Relaxed point defects in In2ZnSnP4 (I-4)

Each is one defect in a periodic cell, named by the atoms that it adds and removes. Nearby atoms may have rearranged, and its site needn't be the most stable one. Unless it was free, the lattice is the bulk crystal's, which may come from another functional.

Zn in place of one P atom (In12P23Sn6Zn7, charge -2, atomic moments summing to 0.5 μB), relaxed in r2SCAN+rVV10:
48
Lattice="2.8826 -8.6478 -5.7461 2.8826 8.6478 -5.7461 8.6478 -2.8826 5.7461" pbc="T T T"
In 5.715 -2.841 -8.665
In 5.882 2.767 -8.592
Zn 8.725 -0.087 -8.438
P 4.291 -4.388 -7.268
P 7.236 -1.388 -7.213
P 4.208 1.368 -7.207
Sn 5.74 0.015 -5.754
In 2.944 -8.6 -5.712
Sn 5.732 -5.845 -5.715
In 2.898 -2.912 -5.738
In 8.664 -2.881 -5.72
P 7.142 -4.25 -4.273
P 12.826 -4.255 -4.31
P 7.14 1.51 -4.282
P 4.395 4.313 -4.276
Zn 4.495 -7.395 -4.167
P 4.411 -1.489 -4.244
P 10.2 -1.477 -4.249
In 8.616 -5.763 -2.892
Zn 5.772 -2.905 -2.887
Zn 11.523 -2.898 -2.864
In 2.882 0.012 -2.862
In 8.641 -0.002 -2.888
Zn 5.785 2.915 -2.946
P 1.34 -1.54 -1.566
P 4.421 1.584 -1.585
P 10.136 -10.005 -1.523
P 7.184 -7.302 -1.453
P 10.139 -4.256 -1.491
P 4.358 -4.189 -1.474
P 7.136 -1.527 -1.503
P 10.12 1.541 -1.507
P 7.139 4.267 -1.539
Sn 8.727 -8.628 0.029
In 5.765 -5.733 -0.041
Sn 8.653 -2.874 -0.008
Sn 2.851 -2.822 -0.034
In 5.711 0.031 -0.044
In 11.493 0.015 0.017
Sn 8.596 2.888 -0.013
P 7.302 -4.384 1.481
P 4.213 -1.35 1.499
P 9.969 -1.368 1.521
P 7.251 1.371 1.478
P 10.072 -7.175 1.564
Zn 8.653 -5.802 2.834
In 5.774 -2.855 2.837
Zn 8.622 0.039 2.898

Zn in place of one Sn atom (In12P24Sn5Zn7, charge -2), relaxed in r2SCAN+rVV10:
48
Lattice="2.8826 -8.6478 -5.7461 2.8826 8.6478 -5.7461 8.6478 -2.8826 5.7461" pbc="T T T"
In 5.77 -0.008 -11.475
In 5.822 -2.84 -8.57
Zn 8.616 -0.058 -8.587
In 5.71 2.831 -8.56
P 4.267 -4.403 -7.247
P 7.197 -1.274 -7.173
P 4.335 1.267 -7.161
Sn 5.763 -5.771 -5.75
In 8.604 -2.831 -5.791
Zn 5.769 -0.008 -5.756
In 2.926 2.83 -5.79
In 2.937 -2.842 -5.696
Sn 11.521 0.006 -5.735
In 8.585 2.826 -5.7
Sn 5.768 5.738 -5.749
P 4.5 -1.427 -4.327
P 7.027 1.415 -4.323
P 4.413 -7.261 -4.232
P 7.116 -4.262 -4.248
P 12.88 -4.264 -4.219
P 10.164 -1.5 -4.245
P 4.399 4.263 -4.241
In 8.64 -5.759 -2.864
Zn 5.705 -2.858 -2.91
In 2.935 -0.057 -2.928
In 8.597 0.046 -2.93
Zn 5.813 2.848 -2.919
Zn 11.529 2.873 -2.869
In 8.648 5.748 -2.87
Zn 11.558 -2.818 -2.834
P 10.145 -10.003 -1.493
P 7.139 -7.3 -1.5
P 4.386 -4.254 -1.505
P 10.159 -4.237 -1.498
P 1.392 -1.528 -1.497
P 7.15 -1.541 -1.516
P 4.378 1.531 -1.517
P 10.142 1.51 -1.498
P 7.137 4.23 -1.49
Sn 8.652 -2.883 -0.006
In 5.765 -0.007 -0.022
Sn 8.665 2.89 -0.001
P 10.017 -7.15 1.502
P 7.29 -4.394 1.486
P 4.241 -1.391 1.496
P 10.01 -1.391 1.506
P 7.291 1.388 1.493
Zn 8.654 0 2.872

Zn in place of one In atom (In11P24Sn6Zn7, charge -1), relaxed in r2SCAN+rVV10:
48
Lattice="2.8826 -8.6478 -5.7461 2.8826 8.6478 -5.7461 8.6478 -2.8826 5.7461" pbc="T T T"
In 5.768 -2.893 -8.616
P 7.27 -1.354 -7.251
P 4.359 1.436 -7.34
P 4.267 -4.415 -7.231
Sn 5.747 0.03 -5.793
In 2.923 2.856 -5.8
In 2.915 -8.615 -5.697
Sn 5.734 -5.788 -5.703
In 2.862 -2.922 -5.693
In 8.649 -2.881 -5.743
P 4.42 -1.481 -4.261
P 7.115 1.499 -4.258
P 4.41 4.267 -4.262
P 7.118 -4.264 -4.239
P 12.886 -4.266 -4.237
P 10.188 -1.505 -4.242
P 4.334 -7.175 -4.148
Zn 5.741 -8.627 -2.907
Zn 2.883 -5.766 -2.877
In 8.651 -5.76 -2.861
Zn 5.723 -2.907 -2.86
In 2.878 -0.009 -2.871
In 8.639 -0.007 -2.887
Zn 5.756 2.879 -2.88
Zn 11.567 -2.856 -2.838
P 4.289 -4.315 -1.6
P 10.155 -10.001 -1.487
P 7.161 -7.312 -1.494
P 10.171 -4.241 -1.482
P 1.362 -1.523 -1.491
P 7.137 -1.543 -1.504
P 4.367 1.534 -1.487
P 10.144 1.525 -1.512
P 7.148 4.231 -1.5
In 5.725 -5.746 -0.06
Sn 2.898 -2.917 -0.051
Sn 8.685 -8.624 0.039
Sn 8.652 -2.886 -0.002
In 5.76 -0.006 0.001
Sn 8.661 2.882 -0.003
P 7.282 -4.393 1.478
P 4.223 -1.4 1.488
P 10.017 -1.375 1.485
P 7.296 1.387 1.498
P 10.084 -7.235 1.6
Zn 8.667 -5.791 2.838
In 5.773 -2.879 2.876
Zn 8.655 -0.002 2.874

Sn in place of one P atom (In12P23Sn7Zn6, charge -1), loosely relaxed in r2SCAN+rVV10:
48
Lattice="2.8826 -8.6478 -5.7461 2.8826 8.6478 -5.7461 8.6478 -2.8826 5.7461" pbc="T T T"
In 5.756 -2.827 -8.662
In 5.692 2.963 -8.553
Zn 8.807 -0.16 -8.461
P 4.277 -4.357 -7.299
P 7.276 -1.406 -7.192
P 4.215 1.368 -7.199
Sn 5.799 -5.711 -5.807
In 2.901 -2.875 -5.754
Sn 5.773 0.016 -5.758
In 8.684 -2.894 -5.699
P 12.832 -4.268 -4.292
P 4.423 -1.48 -4.252
P 7.143 1.51 -4.267
P 4.404 4.292 -4.255
P 7.149 -4.248 -4.24
P 10.209 -1.476 -4.239
Sn 4.449 -7.362 -4.138
In 8.63 -5.78 -2.874
Zn 5.767 -2.882 -2.881
Zn 11.532 -2.884 -2.866
In 2.884 0.005 -2.868
In 8.655 0.003 -2.881
Zn 5.787 2.898 -2.919
Zn 11.491 2.878 -2.9
P 10.104 -9.995 -1.559
P 1.362 -1.559 -1.561
P 4.416 1.559 -1.561
P 7.195 -7.32 -1.45
P 4.366 -4.186 -1.474
P 10.14 -4.238 -1.506
P 7.144 -1.518 -1.506
P 10.135 1.533 -1.491
P 7.144 4.239 -1.512
In 11.46 5.729 -0.099
Sn 8.712 -8.636 0.027
In 5.762 -5.761 -0.045
Sn 8.648 -2.876 -0.012
Sn 2.861 -2.846 -0.007
In 5.73 0.01 -0.02
In 11.496 0.004 0.037
Sn 8.607 2.864 -0.002
P 9.996 -7.09 1.513
P 7.293 -4.391 1.463
P 4.269 -1.423 1.498
P 9.972 -1.384 1.525
P 7.262 1.367 1.49
In 5.774 -2.917 2.838
Zn 8.634 0.022 2.883

Sn in place of one Zn atom (In12P24Sn7Zn5, charge +2), relaxed in r2SCAN+rVV10:
48
Lattice="2.8826 -8.6478 -5.7461 2.8826 8.6478 -5.7461 8.6478 -2.8826 5.7461" pbc="T T T"
In 5.722 -2.848 -8.566
P 7.27 -1.34 -7.253
P 4.26 1.35 -7.276
P 4.251 -4.42 -7.249
Sn 5.709 -0.034 -5.79
Sn 5.722 -5.72 -5.704
In 8.594 -2.832 -5.689
P 4.412 -1.519 -4.254
P 7.198 1.432 -4.325
P 4.339 4.335 -4.326
P 4.41 -7.269 -4.245
P 7.121 -4.269 -4.224
P 12.89 -4.254 -4.246
P 10.19 -1.496 -4.248
Zn 5.762 -8.63 -2.876
In 2.878 -5.765 -2.891
In 8.651 -5.767 -2.858
Zn 5.766 -2.88 -2.877
Zn 11.52 -2.895 -2.882
In 2.835 -0.052 -2.936
Sn 5.768 2.881 -2.868
In 8.69 -0.046 -2.822
P 10.153 -9.995 -1.486
P 7.149 -7.306 -1.507
P 4.384 -4.238 -1.524
P 10.155 -4.238 -1.507
P 1.368 -1.538 -1.501
P 7.146 -1.547 -1.498
P 10.159 1.538 -1.506
P 4.306 1.444 -1.426
P 7.221 4.317 -1.414
In 5.821 -5.714 -0.056
Sn 2.935 -2.843 -0.052
Sn 8.65 -8.64 -0.002
In 11.509 -5.777 -0.003
Sn 8.66 -2.897 -0.012
In 11.488 -0.064 -0.045
In 0.005 0.004 -0.003
In 5.822 -0.044 0.047
Sn 8.693 2.834 0.05
P 9.995 -7.151 1.504
P 7.307 -4.381 1.501
P 4.228 -1.377 1.515
P 9.983 -1.383 1.502
P 7.296 1.382 1.524
In 5.819 -2.838 2.83
Zn 8.656 -5.77 2.861
Zn 8.642 -0.013 2.882

Sn in place of one Zn atom (In12P24Sn7Zn5, charge +1, atomic moments summing to 0.6 μB), relaxed in r2SCAN+rVV10:
48
Lattice="2.8826 -8.6478 -5.7461 2.8826 8.6478 -5.7461 8.6478 -2.8826 5.7461" pbc="T T T"
In 5.761 -2.861 -8.59
In 5.738 2.889 -8.611
P 7.297 -1.373 -7.257
P 4.255 1.34 -7.26
P 4.286 -4.418 -7.238
Sn 5.743 -0.043 -5.801
In 2.886 -8.643 -5.742
Sn 5.72 -5.76 -5.68
In 8.629 -2.852 -5.689
P 7.215 1.413 -4.363
P 4.297 4.392 -4.423
P 4.418 -1.504 -4.255
P 4.383 -7.267 -4.207
P 7.122 -4.272 -4.226
P 12.911 -4.249 -4.215
P 10.198 -1.498 -4.234
Zn 5.764 -8.637 -2.874
In 8.664 -5.77 -2.871
Zn 5.765 -2.88 -2.88
Zn 11.524 -2.897 -2.876
In 2.833 -0.027 -2.937
In 8.663 -0.036 -2.853
Sn 5.718 2.884 -2.862
P 10.17 -9.978 -1.486
P 7.162 -7.304 -1.52
P 4.373 -4.225 -1.523
P 10.158 -4.241 -1.501
P 1.343 -1.508 -1.54
P 7.144 -1.545 -1.499
P 10.124 1.542 -1.539
P 7.269 4.317 -1.374
P 4.261 1.365 -1.343
In 5.809 -5.725 -0.063
Sn 2.9 -2.807 -0.077
In 11.472 -0.03 -0.077
Sn 8.647 -8.645 -0.002
In 11.529 -5.778 -0.003
Sn 8.658 -2.893 -0.009
In 5.81 -0.071 0.079
Sn 8.72 2.855 0.061
P 9.995 -7.146 1.499
P 7.297 -4.379 1.49
P 4.222 -1.408 1.539
P 9.987 -1.361 1.484
P 7.314 1.382 1.517
Zn 8.643 -5.771 2.853
In 5.818 -2.854 2.865
Zn 8.661 0.008 2.889

Sn in place of one In atom (In11P24Sn7Zn6, charge -1), relaxed in r2SCAN+rVV10:
48
Lattice="2.8826 -8.6478 -5.7461 2.8826 8.6478 -5.7461 8.6478 -2.8826 5.7461" pbc="T T T"
In 5.825 -2.889 -8.568
P 4.297 -4.42 -7.25
P 7.325 -1.346 -7.231
P 4.266 1.382 -7.215
Sn 5.704 -5.862 -5.757
Sn 5.791 -0.001 -5.767
In 8.646 -2.891 -5.701
In 2.891 2.903 -5.705
In 8.646 2.889 -5.702
P 4.25 -7.419 -4.39
P 7.086 -4.32 -4.267
P 4.445 -1.508 -4.287
P 4.459 4.294 -4.251
P 10.188 -1.456 -4.241
P 7.117 1.495 -4.214
P 12.801 -4.327 -4.034
Zn 5.713 -8.634 -2.95
In 2.878 -5.817 -2.941
In 8.638 -5.776 -2.865
Zn 5.771 -2.909 -2.887
In 2.953 -0.002 -2.908
Zn 5.793 2.92 -2.85
Zn 11.491 -2.828 -2.805
In 8.669 0.024 -2.832
P 10.081 -9.78 -1.515
P 7.054 -7.247 -1.53
P 4.426 -4.321 -1.539
P 10.12 -4.226 -1.487
P 1.582 -1.599 -1.546
P 7.15 -1.542 -1.508
P 4.405 1.541 -1.51
P 10.177 1.569 -1.462
P 7.173 4.284 -1.473
Sn 11.262 5.527 -0.246
Sn 8.588 -8.537 -0.031
In 11.542 -5.763 -0.038
Sn 2.991 -2.924 -0.049
Sn 8.611 -2.904 0.026
In 5.765 -0.012 -0.023
Sn 8.65 2.909 0.042
P 10.001 -7.121 1.493
P 4.247 -1.386 1.486
P 9.998 -1.394 1.514
P 7.273 1.387 1.478
P 7.28 -4.362 1.578
Zn 8.667 0.063 2.837
Zn 8.706 -5.739 2.907
In 5.788 -2.797 2.935

In in place of one P atom (In13P23Sn6Zn6, charge -2), loosely relaxed in r2SCAN+rVV10:
48
Lattice="2.8826 -8.6478 -5.7461 2.8826 8.6478 -5.7461 8.6478 -2.8826 5.7461" pbc="T T T"
In 5.747 -2.81 -8.669
In 5.722 2.938 -8.596
Zn 8.843 -0.217 -8.441
P 4.278 -4.344 -7.308
P 7.284 -1.425 -7.177
P 4.203 1.381 -7.194
Sn 5.738 -5.764 -5.771
In 2.9 -2.875 -5.757
Sn 5.774 0.024 -5.774
In 8.683 -2.903 -5.675
P 12.831 -4.251 -4.312
P 4.43 -1.476 -4.262
P 7.146 1.518 -4.276
P 4.4 4.304 -4.26
P 7.143 -4.265 -4.246
P 10.218 -1.469 -4.235
In 4.493 -7.423 -4.05
In 8.603 -5.795 -2.872
Zn 5.77 -2.897 -2.888
Zn 11.535 -2.887 -2.862
In 2.89 0.009 -2.873
In 8.655 0.007 -2.886
Zn 5.789 2.908 -2.927
Zn 11.491 2.884 -2.898
P 10.103 -9.989 -1.565
P 1.357 -1.543 -1.569
P 4.412 1.578 -1.573
P 4.348 -4.175 -1.478
P 10.13 -4.244 -1.514
P 7.138 -1.515 -1.512
P 10.125 1.543 -1.49
P 7.146 4.248 -1.514
P 7.188 -7.347 -1.445
In 5.751 -5.76 -0.077
Sn 8.735 -8.62 0.039
Sn 8.644 -2.875 -0.019
Sn 2.857 -2.828 -0.015
In 5.707 0.019 -0.032
In 11.487 0.008 0.041
Sn 8.595 2.872 0.008
P 7.295 -4.407 1.441
P 10.008 -7.072 1.535
P 4.292 -1.441 1.499
P 9.958 -1.381 1.526
P 7.245 1.363 1.483
In 5.798 -2.928 2.834
Zn 8.624 0.04 2.889
In 8.626 -2.858 5.678

In in place of one P atom (In13P23Sn6Zn6, charge -1, atomic moments summing to 0.5 μB), loosely relaxed in r2SCAN+rVV10:
48
Lattice="2.8826 -8.6478 -5.7461 2.8826 8.6478 -5.7461 8.6478 -2.8826 5.7461" pbc="T T T"
In 5.726 -2.84 -8.675
In 5.735 2.928 -8.464
Zn 8.85 -0.206 -8.348
P 4.284 -4.377 -7.289
P 7.237 -1.405 -7.195
P 4.184 1.365 -7.179
Sn 5.805 -5.76 -5.792
In 2.91 -2.886 -5.757
In 8.687 -2.884 -5.707
Sn 5.753 0.026 -5.745
P 12.809 -4.275 -4.307
P 7.155 -4.238 -4.262
P 4.418 -1.483 -4.252
P 7.147 1.515 -4.274
P 4.397 4.305 -4.269
P 10.208 -1.473 -4.242
In 4.439 -7.404 -4.113
In 8.631 -5.765 -2.896
Zn 5.776 -2.885 -2.897
Zn 11.526 -2.892 -2.868
In 2.885 0.014 -2.878
In 8.649 0.001 -2.886
Zn 11.499 2.848 -2.92
Zn 5.794 2.918 -2.945
P 1.362 -1.573 -1.601
P 4.433 1.573 -1.598
P 10.12 -9.998 -1.547
P 10.141 -4.248 -1.502
P 7.143 -1.524 -1.51
P 10.122 1.538 -1.502
P 7.14 4.261 -1.533
P 7.212 -7.295 -1.439
P 4.381 -4.155 -1.45
In 5.73 0.029 -0.052
In 11.489 5.695 -0.094
Sn 8.731 -8.643 0.037
In 5.763 -5.745 -0.035
Sn 8.651 -2.874 -0.016
Sn 2.843 -2.826 -0.018
In 11.473 0.018 0.042
Sn 8.589 2.87 -0.016
P 10.047 -7.131 1.529
P 7.298 -4.382 1.469
P 4.236 -1.365 1.485
P 9.96 -1.379 1.526
P 7.251 1.364 1.479
In 5.772 -2.881 2.833
Zn 8.625 0.031 2.886

In in place of one Zn atom (In13P24Sn6Zn5, charge +1), loosely relaxed in r2SCAN+rVV10:
48
Lattice="2.8826 -8.6478 -5.7461 2.8826 8.6478 -5.7461 8.6478 -2.8826 5.7461" pbc="T T T"
In 5.748 -2.864 -8.591
In 5.75 2.883 -8.621
P 7.276 -1.359 -7.253
P 4.256 1.345 -7.261
P 4.264 -4.416 -7.245
Sn 5.741 -0.029 -5.785
In 2.885 -8.645 -5.745
Sn 5.732 -5.749 -5.709
In 8.624 -2.847 -5.697
P 4.414 -1.505 -4.252
P 7.199 1.427 -4.337
P 4.334 4.333 -4.338
P 4.399 -7.267 -4.228
P 7.119 -4.269 -4.23
P 12.896 -4.257 -4.23
P 10.193 -1.493 -4.235
Zn 5.763 -8.643 -2.875
In 8.66 -5.766 -2.87
Zn 5.763 -2.882 -2.876
Zn 11.526 -2.892 -2.878
In 2.843 -0.032 -2.914
In 5.769 2.88 -2.868
In 8.666 -0.032 -2.85
P 10.164 -9.988 -1.494
P 7.162 -7.307 -1.519
P 4.378 -4.236 -1.516
P 10.154 -4.235 -1.503
P 1.362 -1.532 -1.51
P 7.141 -1.54 -1.498
P 10.139 1.537 -1.519
P 4.3 1.442 -1.419
P 7.226 4.315 -1.406
In 5.808 -5.74 -0.051
Sn 8.652 -8.646 -0.003
In 11.521 -5.772 -0.002
Sn 2.904 -2.852 -0.041
Sn 8.654 -2.89 -0.009
In 5.792 -0.037 0.041
In 11.492 -0.032 -0.044
Sn 8.69 2.863 0.036
P 9.995 -7.148 1.502
P 7.3 -4.381 1.494
P 4.23 -1.396 1.521
P 9.988 -1.376 1.497
P 7.302 1.386 1.506
Zn 8.645 -5.771 2.861
In 5.807 -2.858 2.86
Zn 8.649 0.004 2.877

Sn in place of one In atom (In31P64Sn17Zn16, charge +1), relaxed in r2SCAN+rVV10:
128
Lattice="0 -11.5305 -11.4923 -11.5305 0 -11.4923 11.5305 0 -11.4923" pbc="T T T"
P -1.49 -10.165 -30.233
In 2.901 -8.676 -28.719
P -4.416 -10.026 -27.232
P 1.35 -10.022 -27.217
P -1.354 -7.268 -27.219
In -2.883 -11.526 -25.86
Zn -0.001 -2.884 -25.851
Zn -5.768 -8.645 -25.849
Zn -0.003 -8.645 -25.84
Zn 5.766 -8.647 -25.849
P -7.158 -10.006 -24.479
P -1.389 -10.002 -24.482
P 4.381 -9.999 -24.48
P -4.381 -7.295 -24.479
P 1.387 -7.293 -24.482
P -1.385 -4.236 -24.481
In 0 -11.527 -22.984
Sn 2.88 -8.65 -22.981
Sn 8.638 -8.675 -22.996
Sn -2.88 -8.644 -22.98
In -0.002 -5.767 -22.984
In 5.759 -5.767 -22.986
Sn 2.883 -2.887 -22.982
P -4.23 -10.152 -21.486
P 1.532 -10.151 -21.483
P -10.002 -10.149 -21.478
P 7.289 -10.149 -21.484
P -7.291 -7.143 -21.482
P -1.535 -7.142 -21.481
P 4.226 -7.141 -21.486
P -4.23 -4.386 -21.48
P 1.536 -4.389 -21.485
P -1.531 -1.388 -21.481
Zn -2.884 -11.525 -20.103
Zn 2.878 -11.527 -20.104
In -5.753 -8.648 -20.119
In -0.001 -8.647 -20.119
In 5.75 -8.646 -20.12
Zn -2.881 -5.765 -20.104
Zn 2.88 -5.767 -20.104
Zn 8.633 -5.752 -20.08
In 0 -2.896 -20.118
Zn 2.897 -0.014 -20.079
P -7.249 -10.177 -18.738
P -1.497 -10.175 -18.738
P 4.267 -10.177 -18.736
P -10.04 -7.128 -18.742
P -4.267 -7.117 -18.736
P 1.496 -7.121 -18.738
P 7.249 -7.118 -18.739
P -7.268 -4.415 -18.738
P -1.497 -4.413 -18.735
P 4.267 -4.414 -18.739
P 1.498 -1.365 -18.738
P -4.261 -1.347 -18.739
Sn -0.003 -11.528 -17.239
In -2.881 -8.649 -17.242
In 2.88 -8.646 -17.242
In 8.628 -8.619 -17.226
Sn -5.764 -5.764 -17.24
Sn 0.003 -5.767 -17.239
Sn 5.759 -5.759 -17.23
Sn 11.5 -5.753 -17.225
In -2.883 -2.885 -17.244
In 2.889 -2.89 -17.233
In 8.641 -2.876 -17.233
Sn 0.032 -0.01 -17.225
Sn 5.772 -0.006 -17.23
P -4.416 -10.023 -15.737
P 1.348 -10.027 -15.739
P -7.117 -7.266 -15.742
P -1.35 -7.267 -15.74
P 4.414 -7.27 -15.738
P -10.18 -4.268 -15.743
P -4.419 -4.258 -15.739
P 1.343 -4.258 -15.738
P 7.112 -4.259 -15.734
P -7.113 -1.504 -15.74
P -1.352 -1.494 -15.745
P 4.416 -1.503 -15.735
Zn 0 -8.646 -14.371
In -8.649 -5.768 -14.368
In -2.882 -5.764 -14.382
In 2.885 -5.757 -14.38
In 8.639 -5.758 -14.361
Zn -5.767 -2.881 -14.36
Zn -0.002 -2.877 -14.36
Zn 5.764 -2.881 -14.355
In 2.889 -0.003 -14.361
P -1.382 -10.003 -13
P -4.372 -7.289 -12.987
P 1.383 -7.292 -13
P -7.151 -4.236 -12.994
P -1.391 -4.237 -12.99
P 4.378 -4.237 -12.991
P -10.139 -1.527 -12.991
P -4.379 -1.529 -12.993
P 1.384 -1.527 -12.989
P 7.153 -1.527 -12.991
Sn 2.894 -8.62 -11.503
In 5.771 -5.756 -11.496
In 0.025 -5.745 -11.509
Sn -2.883 -2.879 -11.49
Sn 2.889 -2.876 -11.493
Sn 8.642 -2.887 -11.493
In -5.759 0.001 -11.493
In 5.759 -0.007 -11.497
In 11.506 -0.02 -11.508
P -1.529 -7.145 -9.984
P -4.23 -4.39 -9.995
P 1.53 -4.373 -9.99
P -7.302 -1.375 -9.995
P -1.539 -1.373 -9.992
P 4.228 -1.375 -9.987
Sn 0.001 -8.647 -8.628
Zn 2.888 -5.755 -8.64
In -5.765 -2.883 -8.617
In -0.002 -2.866 -8.626
In 5.765 -2.88 -8.632
Zn 8.642 -0.004 -8.639
P -1.498 -4.4 -7.247
P -4.267 -1.352 -7.246
P 1.496 -1.351 -7.243
In 2.882 -2.878 -5.751
Sn 5.764 0 -5.748
P -1.346 -1.505 -4.247
In -2.886 -0.006 -2.888
In 2.881 0.001 -2.889

In in place of one Sn atom (In33P64Sn15Zn16, charge -1), relaxed in r2SCAN+rVV10:
128
Lattice="0 -11.5305 -11.4923 -11.5305 0 -11.4923 11.5305 0 -11.4923" pbc="T T T"
P -1.509 -10.18 -30.239
In -2.866 -8.669 -28.754
In 2.864 -8.665 -28.708
Sn 0.001 -5.781 -28.727
P -4.409 -10.031 -27.228
P 1.347 -10.016 -27.221
P -1.345 -7.283 -27.226
In 2.864 -11.506 -25.881
Zn -5.761 -8.654 -25.856
In 2.882 -5.773 -25.862
Zn 0.025 -8.658 -25.846
Zn 5.76 -8.647 -25.849
Zn 0 -2.887 -25.848
P -7.151 -10.001 -24.482
P -1.39 -10.007 -24.492
P 4.379 -10.006 -24.48
P -4.379 -7.296 -24.484
P 1.384 -7.287 -24.47
P -1.392 -4.242 -24.484
Sn -8.656 -8.655 -22.979
Sn -2.879 -8.657 -22.988
Sn 2.886 -8.648 -22.983
Sn 8.646 -8.648 -22.98
In 0.001 -5.762 -22.982
In 5.764 -5.767 -22.983
Sn -2.878 -2.88 -22.979
Sn 2.882 -2.886 -22.98
In -0.002 -0.002 -22.971
P -9.997 -10.152 -21.474
P -4.235 -10.151 -21.484
P 1.529 -10.153 -21.486
P 7.287 -10.154 -21.494
P -7.302 -7.147 -21.484
P -1.541 -7.144 -21.485
P 4.229 -7.144 -21.478
P -4.236 -4.386 -21.485
P 1.529 -4.387 -21.486
P -1.54 -1.38 -21.474
Zn 8.644 -11.507 -20.102
In -5.773 -8.655 -20.111
In 11.502 -8.667 -20.1
In -0.002 -8.646 -20.122
In 5.77 -8.647 -20.117
Zn -8.655 -5.774 -20.101
Zn -2.883 -5.76 -20.102
Zn 2.88 -5.761 -20.103
Zn 8.645 -5.772 -20.102
In 0.022 -2.867 -20.102
In 5.757 -2.886 -20.117
Zn 2.879 -0.026 -20.103
P -7.271 -10.179 -18.737
P -1.498 -10.179 -18.739
P 4.269 -10.177 -18.735
P -10.037 -7.132 -18.738
P -4.272 -7.12 -18.74
P 1.493 -7.12 -18.736
P 7.261 -7.122 -18.729
P -7.264 -4.416 -18.739
P -1.498 -4.404 -18.74
P 4.268 -4.414 -18.73
P -4.265 -1.357 -18.738
P 1.505 -1.355 -18.748
In 2.863 -2.866 -17.263
In -2.886 -8.649 -17.24
In 2.882 -8.647 -17.24
Sn -5.767 -5.768 -17.234
Sn -0.004 -5.756 -17.238
Sn 5.764 -5.768 -17.243
In -8.648 -2.886 -17.239
In -2.869 -2.871 -17.218
In 8.644 -2.887 -17.238
Sn -5.757 -0.001 -17.236
In -0.002 -0.003 -17.236
Sn 5.753 -0.003 -17.236
P -4.42 -10.028 -15.738
P 1.345 -10.027 -15.735
P -7.113 -7.268 -15.742
P -1.353 -7.267 -15.74
P 4.417 -7.27 -15.736
P -10.183 -4.266 -15.738
P -4.423 -4.265 -15.742
P 1.343 -4.253 -15.737
P 7.108 -4.264 -15.735
P -7.116 -1.505 -15.738
P -1.353 -1.52 -15.732
P 4.404 -1.503 -15.736
Zn -0.005 -8.645 -14.357
In -2.888 -5.761 -14.372
In 2.875 -5.761 -14.383
In 8.651 -5.774 -14.382
Zn -5.766 -2.887 -14.358
Zn -0.03 -2.882 -14.361
Zn 5.755 -2.881 -14.363
In -2.869 -0.032 -14.391
P -1.387 -10.006 -12.989
P -4.38 -7.295 -12.991
P 1.388 -7.293 -12.992
P -7.154 -4.24 -12.991
P -1.388 -4.249 -12.98
P 4.374 -4.24 -12.992
P -10.147 -1.528 -12.988
P -4.383 -1.531 -12.988
P 1.384 -1.533 -13.002
P 7.148 -1.534 -12.991
In -0.006 -5.772 -11.489
In 5.763 -5.768 -11.496
Sn -2.888 -2.888 -11.491
Sn 2.874 -2.879 -11.496
In -5.762 -0.006 -11.498
In -0.002 -0.004 -11.506
In 5.759 0 -11.498
P -1.534 -7.145 -9.992
P -4.234 -4.389 -9.986
P 1.534 -4.39 -9.993
P -7.293 -1.379 -10.001
P -1.535 -1.381 -9.992
P 4.228 -1.383 -9.991
In -0.004 -2.889 -8.628
In 5.766 -2.88 -8.62
Zn -2.888 -0.004 -8.614
Zn 2.881 0.001 -8.614
P -1.497 -4.416 -7.241
P -4.273 -1.357 -7.242
P 1.494 -1.357 -7.246
Sn -0.001 -0.002 -5.744
P -1.35 -1.505 -4.243
In -2.887 -0.001 -2.877
In 2.883 -0.002 -2.877
